Relaxed surfaces of Zr3Pt4 (R-3)

Miller indices refer to the conventional cell with roughly a = 12.5 Å, c = 5.5 Å. A slab's termination, or an adsorbate's site, needn't be the most stable one. Unless it was free, the lattice is the bulk crystal's, which may come from another functional.

A (10-10) slab (48 Pt and 36 Zr atoms), relaxed in r2SCAN with the first 44 atoms held:
84
Lattice="11.0947 0 0 0 12.607 0 0 0 25.7894" pbc="T T F"
Zr 4.27 11.067 6.518
Zr 9.818 11.067 6.518
Zr 1.094 0.923 6.932
Zr 6.641 0.923 6.932
Pt 1.538 10.854 6.892
Pt 7.086 10.854 6.892
Pt 3.859 1.062 7.312
Pt 9.406 1.062 7.312
Pt 0.246 3.402 7.566
Pt 5.794 3.402 7.566
Zr 3.116 3.843 7.619
Zr 8.664 3.843 7.619
Pt 1.832 6.262 7.984
Pt 7.379 6.262 7.984
Pt 4.611 6.275 8.124
Pt 10.158 6.275 8.124
Zr 0.673 8.692 8.442
Zr 6.22 8.692 8.442
Pt 3.551 9.326 8.481
Pt 9.098 9.326 8.481
Pt 5.155 11.703 8.899
Pt 10.703 11.703 8.899
Pt 2.086 2.002 9.324
Pt 7.634 2.002 9.324
Zr 2.388 11.728 9.353
Zr 7.936 11.728 9.353
Zr 4.93 1.74 9.816
Zr 10.477 1.74 9.816
Zr 0.589 4.788 9.888
Zr 6.136 4.788 9.888
Zr 3.115 7.04 10.281
Zr 8.662 7.04 10.281
Pt 3.452 4.226 10.353
Pt 8.999 4.226 10.353
Pt 0.229 7.362 10.947
Pt 5.776 7.362 10.947
Pt 2.134 9.474 10.974
Pt 7.682 9.474 10.974
Zr 4.99 10.101 11.155
Zr 10.538 10.101 11.155
Pt 0.925 0 11.645
Pt 3.698 0 11.645
Pt 6.472 0 11.645
Pt 9.246 0 11.645
Zr 2.413 2.525 12.14
Zr 7.962 2.524 12.141
Pt 5.258 3.084 12.349
Pt 1.592 5.225 12.345
Pt 7.14 5.223 12.347
Pt 10.805 3.087 12.352
Zr 4.257 5.541 12.987
Zr 9.804 5.544 12.988
Pt 3.891 8.353 12.953
Pt 9.438 8.353 12.951
Zr 2.527 10.837 13.389
Zr 8.074 10.836 13.392
Zr 1.229 7.778 13.462
Zr 6.778 7.779 13.459
Zr 5.052 0.722 13.942
Zr 10.6 0.72 13.944
Pt 5.479 10.358 14.029
Pt 11.025 10.36 14.027
Pt 2.276 0.84 14.309
Pt 7.823 0.841 14.311
Pt 3.729 3.266 14.78
Pt 9.275 3.271 14.782
Zr 1.022 3.753 14.903
Zr 6.568 3.757 14.904
Pt 2.627 6.108 15.194
Pt 8.174 6.11 15.198
Pt 5.368 6.17 15.344
Pt 10.915 6.16 15.348
Zr 3.955 8.739 15.689
Zr 9.507 8.736 15.687
Pt 3.773 11.614 15.868
Pt 9.321 11.614 15.869
Pt 1.203 8.485 16.064
Pt 6.754 8.492 16.058
Zr 1.079 11.252 16.283
Zr 6.624 11.26 16.284
Pt 0.276 1.4 16.389
Pt 5.822 1.405 16.388
Zr 3.065 1.523 16.725
Zr 8.612 1.527 16.724
